Relaxed structures: F-43m GaAs(110) on F-43m BeS(110)

3 cells of GaAs(110) on 4 of BeS(110), with [1-1-2] along [1-10]; the film is strained by −0.6% and −0.6% in the plane and +0.4% along its normal. The learned potential PET-MAD placed the film on the substrate, for up to three pairs of terminations. DFT then relaxed up to 6 Å on each side of the interface, with the rest of the substrate held and the rest of the film rigid, and the same atoms of each slab alone.

The interface (36 As, 44 Be, 36 Ga and 44 S atoms), relaxed in r2SCAN+rVV10:
160
Lattice="6.8798 0 0 0 9.7294 0 0 0 57.6" pbc="T T F"
S 1.717 3.59 7.28
S 5.157 3.59 7.28
S 1.717 8.455 7.28
S 5.157 8.455 7.28
Be 3.438 4.526 7.771
Be 6.877 4.526 7.771
Be 3.438 9.39 7.771
Be 6.877 9.39 7.771
Be 1.722 2.434 9.03
Be 5.162 2.434 9.03
Be 1.722 7.299 9.03
Be 5.162 7.299 9.03
S 0.002 1.22 9.088
S 3.441 1.22 9.088
S 0.002 6.085 9.088
S 3.441 6.085 9.088
S 1.72 3.641 10.786
S 5.16 3.641 10.786
Be 0.001 4.861 10.816
Be 3.441 4.861 10.816
S 1.72 8.506 10.786
S 5.16 8.506 10.786
Be 0.001 9.726 10.816
Be 3.441 9.726 10.816
S 0 1.216 12.509
S 3.44 1.216 12.509
Be 1.72 2.432 12.509
Be 5.16 2.432 12.509
S 0 6.081 12.509
S 3.44 6.081 12.509
Be 1.72 7.297 12.509
Be 5.16 7.297 12.509
Be 0 0 14.229
Be 3.44 0 14.229
S 1.72 3.649 14.229
S 5.16 3.649 14.229
Be 0 4.865 14.229
Be 3.44 4.865 14.229
S 1.72 8.513 14.229
S 5.16 8.513 14.229
S 0 1.216 15.949
S 3.44 1.216 15.949
Be 1.72 2.432 15.949
Be 5.16 2.432 15.949
S 0 6.081 15.949
S 3.44 6.081 15.949
Be 1.72 7.297 15.949
Be 5.16 7.297 15.949
Be 0 0 17.669
Be 3.44 0 17.669
S 1.72 3.649 17.669
S 5.16 3.649 17.669
Be 0 4.865 17.669
Be 3.44 4.865 17.669
S 1.72 8.513 17.669
S 5.16 8.513 17.669
S 0 1.216 19.389
S 3.44 1.216 19.389
Be 1.72 2.432 19.389
Be 5.16 2.432 19.389
S 0 6.081 19.389
S 3.44 6.081 19.389
Be 1.72 7.297 19.389
Be 5.16 7.297 19.389
S 1.722 3.638 21.104
S 5.16 3.64 21.114
Be 0.002 4.86 21.093
Be 3.44 4.862 21.09
S 1.721 8.503 21.112
S 5.163 8.5 21.111
Be 0 9.725 21.09
Be 3.444 9.722 21.091
S 3.449 1.213 22.821
S 6.878 1.225 22.817
S 0.006 6.078 22.83
S 3.44 6.088 22.82
Be 1.731 2.43 22.863
Be 5.16 2.443 22.888
Be 1.718 7.309 22.887
Be 5.165 7.292 22.875
Be 0.01 4.546 24.187
Be 3.457 4.549 24.155
Be 3.441 9.419 24.182
Be 6.871 9.421 24.157
S 1.742 3.584 24.596
S 5.166 3.595 24.641
S 5.161 8.445 24.617
S 1.709 8.48 24.625
As 5.182 0.564 27.773
As 0.592 3.822 27.831
As 2.914 7.012 27.774
Ga 0.424 1.499 28.448
Ga 5.034 7.966 28.42
Ga 2.736 4.717 28.478
Ga 4.225 1.244 29.947
Ga 1.937 7.719 29.933
As 1.914 0.438 30.027
Ga 6.512 4.495 29.982
As 6.502 6.936 30.04
As 4.211 3.681 30.067
As 5.326 0.459 32.01
Ga 0.758 1.255 32.044
As 0.742 3.699 32.025
As 3.034 6.951 32.008
Ga 5.345 7.75 32.047
Ga 3.044 4.509 32.058
As 1.904 0.45 34.035
Ga 4.202 1.256 34.035
As 4.197 3.693 34.035
Ga 6.495 4.499 34.035
As 6.49 6.936 34.035
Ga 1.909 7.742 34.035
As 5.344 0.45 36.041
Ga 0.762 1.256 36.041
As 0.757 3.693 36.041
Ga 3.055 4.499 36.041
As 3.05 6.936 36.041
Ga 5.348 7.742 36.041
As 1.904 0.45 38.046
Ga 4.202 1.256 38.046
As 4.197 3.693 38.046
Ga 6.495 4.499 38.046
As 6.49 6.936 38.046
Ga 1.909 7.742 38.046
As 5.344 0.45 40.051
Ga 0.762 1.256 40.051
As 0.757 3.693 40.051
Ga 3.055 4.499 40.051
As 3.05 6.936 40.051
Ga 5.348 7.742 40.051
As 1.904 0.45 42.057
Ga 4.202 1.256 42.057
As 4.197 3.693 42.057
Ga 6.495 4.499 42.057
As 6.49 6.936 42.057
Ga 1.909 7.742 42.057
As 5.344 0.45 44.062
Ga 0.762 1.256 44.062
As 0.757 3.693 44.062
Ga 3.055 4.499 44.062
As 3.05 6.936 44.062
Ga 5.348 7.742 44.062
Ga 4.19 1.265 46.048
Ga 6.483 4.508 46.048
Ga 1.897 7.752 46.048
As 1.883 0.464 46.083
As 4.177 3.707 46.083
As 6.47 6.95 46.083
As 5.35 0.445 48.05
As 0.764 3.689 48.05
As 3.057 6.932 48.05
Ga 0.775 1.249 48.157
Ga 3.068 4.492 48.157
Ga 5.362 7.735 48.157
Ga 3.863 1.489 49.64
Ga 6.156 4.733 49.64
Ga 1.57 7.976 49.64
As 1.745 0.556 50.321
As 4.039 3.799 50.321
As 6.332 7.042 50.321

The strained slab of F-43m GaAs(110) alone (36 As and 36 Ga atoms), relaxed in r2SCAN+rVV10:
72
Lattice="6.8798 0 0 0 9.7294 0 0 0 35.84" pbc="T T F"
As 5.201 0.548 6.653
As 0.614 3.791 6.654
As 2.908 7.034 6.654
Ga 0.44 1.482 7.332
Ga 2.733 4.725 7.331
Ga 5.027 7.969 7.331
Ga 4.232 1.239 8.814
Ga 6.525 4.482 8.814
Ga 1.938 7.726 8.814
As 1.924 0.437 8.92
As 4.217 3.681 8.919
As 6.51 6.924 8.919
As 5.334 0.456 10.881
Ga 0.764 1.257 10.923
As 0.748 3.699 10.881
Ga 3.057 4.5 10.923
As 3.041 6.942 10.881
Ga 5.35 7.743 10.923
As 1.914 0.443 12.906
Ga 4.212 1.25 12.906
As 4.208 3.686 12.906
Ga 6.506 4.493 12.906
As 6.501 6.929 12.906
Ga 1.919 7.736 12.906
As 5.354 0.443 14.912
Ga 0.773 1.25 14.912
As 0.768 3.686 14.912
Ga 3.066 4.493 14.912
As 3.061 6.929 14.912
Ga 5.359 7.736 14.912
As 1.914 0.443 16.917
Ga 4.212 1.25 16.917
As 4.208 3.686 16.917
Ga 6.506 4.493 16.917
As 6.501 6.929 16.917
Ga 1.919 7.736 16.917
As 5.354 0.443 18.922
Ga 0.773 1.25 18.922
As 0.768 3.686 18.922
Ga 3.066 4.493 18.922
As 3.061 6.929 18.922
Ga 5.359 7.736 18.922
As 1.914 0.443 20.928
Ga 4.212 1.25 20.928
As 4.208 3.686 20.928
Ga 6.506 4.493 20.928
As 6.501 6.929 20.928
Ga 1.919 7.736 20.928
As 5.354 0.443 22.933
Ga 0.773 1.25 22.933
As 0.768 3.686 22.933
Ga 3.066 4.493 22.933
As 3.061 6.929 22.933
Ga 5.359 7.736 22.933
Ga 4.2 1.259 24.919
Ga 6.494 4.502 24.919
Ga 1.907 7.745 24.919
As 1.894 0.457 24.954
As 4.187 3.701 24.954
As 6.48 6.944 24.954
As 5.361 0.439 26.921
As 0.774 3.682 26.921
As 3.068 6.925 26.921
Ga 0.786 1.242 27.028
Ga 3.079 4.486 27.028
Ga 5.372 7.729 27.028
Ga 3.874 1.483 28.511
Ga 6.167 4.726 28.511
Ga 1.58 7.969 28.511
As 1.756 0.549 29.192
As 4.049 3.793 29.192
As 6.343 7.036 29.192
